Relaxed structures: amorphous C76H24 at 2.088 g/cm³

A learned potential made each cell by melting and quenching, and DFT then relaxed it at 0 K.

A cell of the glass, at a fixed density (C89H28), relaxed in r2SCAN+rVV10:
117
Lattice="9.5558 0 0 0 9.5558 0 0 0 9.5558" pbc="T T T"
C 0.571 8.638 0.102
H 7.689 2.698 0.228
H 2.424 3.502 0.258
C 4.471 1.793 0.451
C 9.128 5.261 0.525
C 8.152 1.794 0.624
C 4.881 4.296 0.614
C 6.16 4.87 0.643
H 0.578 5.666 0.614
C 3.196 9.311 0.738
H 7.348 1.148 0.958
C 4.315 0.515 1.133
H 0.494 2.546 1.086
C 5.659 7.58 1.141
C 4.908 2.933 1.188
C 8.263 8.031 1.188
C 1.09 8.253 1.324
C 2.5 8.273 1.455
C 7.072 4.515 1.609
C 8.334 5.18 1.619
C 6.831 8.245 1.595
C 9.191 2.186 1.658
H 2.848 2.669 1.908
C 9.514 7.705 2.008
C 4.635 7.261 2.145
H 8.851 3.067 2.207
C 3.244 7.375 2.203
C 5.153 0.298 2.332
C 6.477 9.372 2.429
C 5.499 2.943 2.541
H 1.456 3.548 2.534
C 0.149 1.25 2.716
C 6.578 3.825 2.728
C 2.168 2.754 2.754
H 7.323 1.653 2.917
C 0.131 6.695 2.937
H 5.472 5.48 2.955
C 8.5 5.837 2.983
C 1.484 1.472 3.088
H 7.612 6.483 3.068
C 7.405 0.649 3.315
C 5.021 6.407 3.316
C 2.694 6.576 3.272
C 8.864 0.417 3.489
C 4.542 0.958 3.503
H 2.777 3.074 3.599
C 1.32 6.245 3.599
C 5.074 2.21 3.722
C 2.071 0.497 3.89
C 7.181 4.027 4.016
C 8.417 4.783 4.011
C 3.746 6.072 3.972
H 5.768 6.833 3.993
C 3.469 0.217 4.169
H 6.979 0.738 4.311
H 6 8.759 4.311
C 1.151 5.295 4.615
C 9.36 9.306 4.641
C 1.247 9.21 4.674
C 9.511 4.554 4.766
H 4.177 4.295 4.915
C 5.396 2.753 5.085
C 3.663 5.223 5.146
C 3.533 8.692 5.072
C 6.51 3.688 5.166
H 9.54 3.719 5.447
C 2.155 8.393 5.438
C 5.97 8.604 5.37
H 2.174 3.787 5.644
C 2.232 4.883 5.582
C 8.532 8.97 5.798
C 4.702 8.371 5.889
H 4.036 1.484 6
H 4.245 5.645 5.974
H 2.262 1.219 6.078
C 7.163 8.69 6.127
C 4.734 2.284 6.188
H 8.089 6.129 6.278
H 7.138 1.515 6.393
C 7.117 4.208 6.418
H 6.335 6.211 6.538
C 1.751 7.969 6.678
C 8.018 1.999 6.794
C 7.236 5.666 6.806
C 8.011 3.391 7.025
C 2.003 5.359 6.996
C 1.928 1.05 7.096
C 9.168 9.343 7.126
C 9.105 1.316 7.16
C 4.65 7.851 7.244
C 1.122 9.191 7.321
C 0.812 2 7.42
C 2.224 6.802 7.48
C 4.837 2.753 7.609
H 4.556 3.816 7.647
C 7.011 8.486 7.585
C 0.81 3.318 7.802
C 9.056 3.92 7.891
C 3.659 6.982 7.868
H 5.872 2.752 7.961
C 1.881 4.372 8.001
C 5.776 7.931 8.059
C 3.016 1.088 8.187
C 8.23 8.741 8.207
C 7.445 5.594 8.299
H 1.673 6.842 8.427
C 4.05 1.901 8.578
C 1.387 9.144 8.734
C 8.62 4.902 8.751
C 4.217 6.313 8.936
C 2.567 0.158 9.126
C 2.625 4.359 9.185
C 6.486 5.883 9.214
C 5.542 7.002 9.244
H 8.636 1.302 9.349
C 3.84 5.03 9.479
C 8.729 8.446 9.494

A cell of the glass, at a fixed density (C89H28), relaxed in r2SCAN+rVV10:
117
Lattice="9.5558 0 0 0 9.5558 0 0 0 9.5558" pbc="T T T"
H 2.969 9.018 0.167
C 9.351 0.241 0.401
C 8.941 2.246 0.381
C 0.219 8.535 0.381
H 9.52 4.281 0.575
C 2.707 6.933 0.774
C 5.226 1.942 0.879
C 3.504 5.777 0.907
H 2.654 2.475 1.021
C 4.642 3.247 0.961
C 3.288 3.355 0.985
C 4.935 5.708 1.062
H 7.127 9.513 1.243
C 5.431 4.411 1.251
C 2.777 4.609 1.282
H 5.354 7.813 1.383
C 9.453 1.301 1.487
C 5.761 6.813 1.489
C 1.628 6.987 1.643
C 0.798 8.181 1.697
H 0.892 1.524 1.889
C 6.629 4.225 1.963
H 1.385 9.034 2.043
C 7.051 0.548 2.147
C 6.086 1.71 2.053
C 6.928 6.658 2.247
C 6.908 2.93 2.347
C 1.783 4.691 2.281
H 0.007 8.058 2.437
H 3.884 9.193 2.428
C 7.403 5.289 2.495
C 1.324 5.959 2.55
C 8.409 1.205 2.586
H 5.354 1.646 2.889
C 8.096 2.62 2.926
C 7.465 7.684 3.139
C 1.732 3.641 3.301
C 3.404 8.829 3.337
C 8.427 4.929 3.407
C 7.078 9.159 3.413
C 8.888 3.603 3.502
H 2.13 0.95 3.559
H 2.704 3.211 3.551
H 5.684 5.322 3.666
C 8.331 0.39 3.804
C 0.871 6.204 3.925
C 2.477 0.002 3.959
C 0.661 3.255 4.046
C 3.978 7.629 3.969
H 5.186 0.387 4.249
C 8.245 7.246 4.18
C 9.01 5.964 4.314
C 3.284 6.426 4.432
C 5.251 7.813 4.446
C 5.907 9.166 4.502
C 5.475 5.375 4.738
H 1.006 8.356 4.749
C 3.999 5.342 4.809
C 1.872 6.29 4.834
H 7.187 4.132 4.922
C 8.748 0.558 5.055
H 5.698 3.304 5.13
H 3.503 4.44 5.137
C 1.842 8.938 5.142
C 0.917 2.377 5.223
C 5.824 6.741 5.179
C 6.218 4.225 5.39
C 8.312 7.891 5.415
C 0.376 1.187 5.604
H 2.555 8.249 5.58
C 8.944 5.74 5.887
C 7.953 9.199 5.916
C 6.424 9.433 5.991
H 4.103 1.076 6.072
H 8.073 5.156 6.113
C 1.849 2.783 6.204
C 1.71 5.995 6.246
C 1.327 0.192 6.262
C 8.794 7.137 6.43
C 4.824 1.773 6.508
C 0.581 5.248 6.549
C 6.237 6.978 6.486
C 6.144 1.279 6.618
C 2.869 3.15 6.907
C 6.408 4.309 6.914
C 6.008 8.284 6.939
C 4.261 2.937 7.02
C 7.305 1.965 7.237
C 2.454 6.682 7.304
C 8.39 9.195 7.309
C 7.523 3.341 7.421
C 6.233 5.814 7.432
C 1.635 9.356 7.514
C 5.042 4.033 7.6
C 0.469 4.291 7.551
C 4.755 5.51 7.561
C 8.958 7.95 7.623
C 1.601 3.328 7.702
C 3.783 6.526 7.65
C 8.231 0.957 7.836
C 8.776 3.842 8.131
C 1.873 7.928 8.118
C 5.231 8.524 8.115
H 1.289 0.44 8.317
H 6.79 6.003 8.364
C 4.167 7.712 8.421
H 1.44 2.573 8.469
H 5.279 3.838 8.653
C 0.379 7.661 8.725
C 5.601 0.09 8.916
H 3.895 1.352 8.921
H 0.355 6.603 9.009
C 8.745 1.16 9.068
H 6.651 0.109 9.151
C 2.963 8.016 9.282
C 4.804 1.077 9.465
C 9.03 3.525 9.518

A cell of the glass, at a fixed density (C89H28), relaxed in r2SCAN+rVV10:
117
Lattice="9.5558 0 0 0 9.5558 0 0 0 9.5558" pbc="T T T"
H 1.918 6.423 0.01
C 5.614 7.199 0.331
C 6.115 4.779 0.363
H 4.064 5.679 0.481
C 7.94 9.25 0.478
C 4.361 3.067 0.594
C 7.079 6.925 0.561
H 0.16 2.703 0.656
H 2.529 8.384 0.706
C 3.209 9.242 0.699
C 6.731 2.298 0.846
C 8.109 7.841 0.785
C 3.038 3.342 0.933
H 2.66 0.589 0.961
C 7.146 5.615 1.056
C 5.747 3.478 1.162
C 8.502 0.659 1.36
C 7.911 1.962 1.56
C 4.356 9.025 1.593
C 9.095 7.433 1.729
C 5.011 7.684 1.703
H 4.243 6.942 1.969
C 0.079 0.244 2.122
C 2.568 3.981 2.106
H 1.509 4.239 2.142
C 7.984 5.248 2.102
C 0.411 8.445 2.287
C 4.911 0.369 2.401
C 8.964 6.199 2.421
H 4.574 1.392 2.521
C 8.453 2.793 2.602
C 5.911 3.792 2.67
H 6.986 7.477 2.728
C 0.799 1.199 2.879
C 5.979 7.831 2.886
H 6.97 0.205 2.963
C 7.628 4.025 3.025
C 0.098 2.422 3.214
C 3.311 4.217 3.203
C 1.483 8.104 3.16
C 5.998 9.347 3.223
C 2.009 0.848 3.514
C 4.789 3.969 3.473
C 1.493 6.787 3.647
C 0.104 6.264 3.728
H 5.604 7.26 3.728
C 2.391 9.065 3.688
H 2.602 1.628 3.982
H 8.036 1.193 4.146
H 9.14 7.133 4.184
C 2.555 6.252 4.329
C 0.574 2.874 4.529
C 8.077 4.48 4.458
C 2.61 4.723 4.524
C 3.467 8.553 4.513
C 5.823 9.464 4.684
C 9.449 5.205 4.751
C 3.549 7.19 4.772
C 4.815 3.865 4.922
C 8.171 0.551 5.003
H 6.399 2.493 4.99
C 1.085 4.195 4.973
C 4.564 9.295 5.263
C 7.043 9.449 5.434
C 6.073 3.378 5.54
C 3.643 4.217 5.495
C 7.172 4.42 5.483
H 5.379 6.156 5.452
C 0.452 2.045 5.588
C 9.396 0.769 5.711
C 4.504 6.704 5.782
C 9.445 5.886 6.217
H 2.991 1.827 6.308
C 7.095 5.471 6.448
C 1.022 3.958 6.493
H 3.425 4.107 6.547
C 8.103 6.439 6.477
C 4.337 0.013 6.621
H 5.92 3.093 6.581
C 0.832 6.993 6.615
C 0.069 8.175 6.578
C 0.549 9.488 6.556
C 8.26 7.809 6.678
C 7.195 8.777 6.728
C 1.046 2.537 6.885
C 4.24 6.8 7.106
C 3.061 8.997 7.143
C 2.314 1.766 7.167
C 0.278 4.837 7.157
C 1.839 0.301 7.334
C 3.063 7.673 7.413
C 5.327 0.536 7.521
C 1.888 6.839 7.511
C 6.241 5.275 7.614
H 4.221 4.855 7.832
C 6.568 9.363 7.763
H 8.678 2.191 8.013
C 4.857 5.74 7.997
C 0.189 2.363 8.124
H 1.522 0.167 8.38
C 2.948 2.348 8.396
C 5.271 1.525 8.505
H 7.73 4.044 8.528
C 6.779 4.555 8.6
H 2.473 5.031 8.634
C 0.334 5.314 8.576
C 1.756 5.855 8.634
H 9.185 6.138 8.706
C 4.278 2.394 8.871
C 7.062 0.207 9.08
H 5.381 7.931 9.116
H 3.554 9.336 9.229
C 0.759 2.624 9.321
C 6.42 1.429 9.364
C 2.168 2.847 9.413
H 0.142 4.598 9.361
C 5.004 5.849 9.516

A cell of the glass, at a fixed density (C93H30), relaxed in r2SCAN+rVV10:
123
Lattice="9.699 0 0 0 9.699 0 0 0 9.699" pbc="T T T"
H 1.07 4.505 0.048
C 8.237 9.261 0.033
C 6.141 8.094 0.193
C 7.474 5.045 0.453
C 5.317 9.194 0.554
C 6.806 2.429 0.694
H 6.551 5.585 0.724
C 3.111 0.053 1.025
C 9.455 1.373 1.019
H 3.944 3.297 0.98
C 0.031 6.016 0.993
C 1.555 7.929 0.966
C 7.237 3.681 1.121
C 8.72 0.12 1.201
C 5.291 0.634 1.374
H 2.241 3.514 1.355
C 8.518 5.569 1.362
H 3.423 6.071 1.456
C 1.965 9.151 1.525
C 3.918 0.939 1.718
C 0.68 7.096 1.712
C 6.291 1.627 1.753
C 3.225 3.351 1.802
H 9.618 1.957 1.908
H 0.081 3.658 2.379
H 6.002 5.985 2.39
C 7.363 3.983 2.511
C 3.599 5.803 2.496
C 3.264 1.978 2.607
H 7.154 7.268 2.625
C 8.016 5.316 2.706
H 6.579 9.032 2.734
C 8.659 9.308 2.67
C 1.456 0.051 2.761
C 3.595 4.465 2.766
H 3.564 7.879 2.785
C 6.878 6.285 2.973
C 0.365 7.479 3.017
C 1.927 1.3 3.081
C 6.325 2.012 3.094
H 1.36 4.47 3.241
C 7.499 8.978 3.31
C 0.355 4.047 3.361
C 3.677 6.963 3.364
C 0.308 8.955 3.448
C 6.859 3.223 3.563
H 5.892 1.338 3.813
C 9.109 5.211 3.762
H 4.652 0.119 3.948
C 3.814 2.493 3.967
C 3.816 3.879 4.047
C 9.658 6.587 4.03
C 1.386 1.894 4.305
C 0.575 2.98 4.423
C 6.536 6.268 4.368
H 7.973 1.413 4.577
H 2.48 8.88 4.605
H 8.609 4.953 4.686
C 3.748 7.196 4.71
C 7.302 8.603 4.717
C 4.324 0.166 4.989
C 6.515 3.71 4.954
C 6.228 5.132 5.144
C 6.606 7.473 5.144
C 9.686 8.738 5.149
C 3.662 1.612 5.171
C 3.376 8.636 5.174
C 3.613 4.649 5.269
C 9.577 7.2 5.262
C 2.167 1.476 5.407
H 5.223 0.094 5.6
C 7.942 0.99 5.57
C 0.122 3.436 5.7
H 8.753 3.623 5.689
C 3.927 6.059 5.716
C 8.282 9.263 5.653
C 6.383 2.8 6.104
C 5.46 5.774 6.238
H 3.053 8.607 6.208
C 3.176 3.865 6.271
C 5.924 7.193 6.387
C 3.845 2.539 6.507
C 9.227 6.558 6.548
C 7.276 1.701 6.554
C 0.756 4.28 6.586
C 0.456 9.135 6.63
C 1.927 1.377 6.788
C 5.255 2.798 7.004
C 2.068 4.441 7.04
H 1.207 8.416 6.982
C 9.542 5.32 7.063
C 3.388 6.433 7.092
H 5.343 5.214 7.164
C 8.701 8.89 7.154
C 0.769 0.739 7.25
C 5.248 7.995 7.252
H 5.522 9.034 7.417
C 2.962 1.875 7.511
C 8.574 7.459 7.513
C 2.354 5.728 7.676
C 4.018 7.459 7.824
C 7.403 1.344 7.993
H 7.094 5.134 8.018
C 8.459 0.241 8.348
C 5.477 2.64 8.35
C 0.06 0.979 8.375
C 9.153 4.96 8.433
H 9.095 3.867 8.506
H 3.027 1.899 8.587
C 7.961 7.024 8.646
C 7.805 5.501 8.769
C 1.703 6.227 8.824
H 4.02 0.186 8.876
C 6.67 2.108 8.915
H 4.651 2.771 9.039
C 3.387 7.939 8.981
C 0.591 5.446 9.43
C 2.178 7.392 9.449
C 0.316 1.759 9.541
H 1.012 2.591 9.5
H 5.553 7.214 9.63
C 7.459 8.041 9.571
C 3.926 9.114 9.682

A cell of the glass, at a fixed density (C90H28), relaxed in r2SCAN+rVV10:
118
Lattice="9.5906 0 0 0 9.5906 0 0 0 9.5906" pbc="T T T"
C 5.014 9.052 0.002
C 9.583 4.418 0.14
H 2.883 7.156 0.266
C 8.462 1.175 0.375
C 5.175 3.188 0.356
C 6.671 3.1 0.543
C 2.937 0.256 0.707
C 1.563 0.343 0.821
H 8.609 6.91 0.912
H 2.396 2.563 1.002
C 2.852 3.563 1.012
C 6.498 6.855 0.988
C 5.173 0.127 1.187
H 4.45 6.579 1.184
C 4.297 3.419 1.312
C 9.523 3.794 1.455
H 6.113 0.26 1.711
C 3.904 0.602 1.683
C 8.969 1.021 1.696
C 5.39 6.622 1.727
C 7.831 6.817 1.671
C 7.067 3.397 1.926
C 0.651 0.545 1.959
H 7.904 5.786 2.05
C 2.234 4.278 2.138
C 8.414 3.507 2.263
C 0.973 3.927 2.44
H 8.269 1.138 2.507
H 0.23 5.829 2.458
C 4.708 3.634 2.733
C 2.919 5.304 2.84
C 0.797 6.688 2.757
C 8.201 7.784 2.782
C 6.174 3.653 2.922
C 0.089 7.891 2.854
C 0.915 9.061 2.943
C 3.661 1.193 3.034
C 4.242 5.07 3.043
C 5.225 6.178 3.113
C 2.162 6.544 3.055
C 2.177 8.88 3.508
C 4.02 2.559 3.632
C 2.767 7.65 3.63
C 8.796 3.41 3.664
H 3.015 2.96 3.834
C 0.537 3.762 3.788
H 8.917 0.324 3.94
C 7.457 8.323 3.925
C 2.968 0.427 3.956
H 3.747 7.611 4.061
C 6.613 3.888 4.237
C 5.576 6.667 4.33
C 8.086 9.47 4.453
H 2.025 5.006 4.611
C 7.811 3.419 4.677
C 6.322 7.822 4.729
H 5.688 2.053 4.918
C 4.66 2.419 5.005
H 5.925 4.267 4.965
C 1.233 4.367 4.997
H 8.788 5.262 5.064
H 5.087 6.168 5.172
C 3.14 0.555 5.368
H 4.696 3.382 5.494
C 7.803 0.449 5.65
C 0.118 5.202 5.635
C 3.998 1.489 5.902
H 0.751 0.547 6.017
H 2.84 8.132 6.046
C 6.047 8.411 6.045
C 8.594 1.605 6.06
C 7.918 2.918 6.083
C 1.877 3.608 6.147
C 0.321 1.513 6.231
H 3.759 4.657 6.211
H 2.15 6.33 6.213
C 2.844 9.144 6.44
H 6.914 2.87 6.505
C 6.849 9.439 6.478
H 8.505 3.537 6.74
C 1.188 2.532 6.898
C 2.923 4.428 6.893
H 1.871 9.287 6.909
C 9.579 5.38 6.97
H 7.478 5.15 7.059
H 8.161 7.272 7.118
C 4.461 1.178 7.182
C 2.343 5.866 7.197
C 5.094 8.223 7.34
H 1.947 2.014 7.503
C 3.957 9.369 7.508
C 8.384 5.189 7.641
C 4.62 6.834 7.568
H 0.571 3.024 7.68
C 8.813 7.808 7.79
C 5.374 1.978 7.946
C 1.033 5.795 7.906
C 3.277 6.763 7.861
C 6.958 9.554 7.968
C 3.407 3.913 8.24
C 0.483 7.273 8.18
C 8.354 9.053 8.239
C 5.661 6.075 8.301
C 6.554 1.359 8.457
C 4.872 3.436 8.496
C 5.874 4.669 8.524
C 5.959 8.491 8.583
C 1.342 8.153 8.796
C 2.782 7.762 8.931
C 8.343 4.723 8.957
C 9.107 0.183 9.121
C 1.194 4.819 9.094
C 6.299 7.079 9.109
C 3.609 9.071 9.093
C 7.023 4.271 9.241
C 2.518 4.167 9.259
C 0.832 9.358 9.332
C 7.299 1.846 9.538
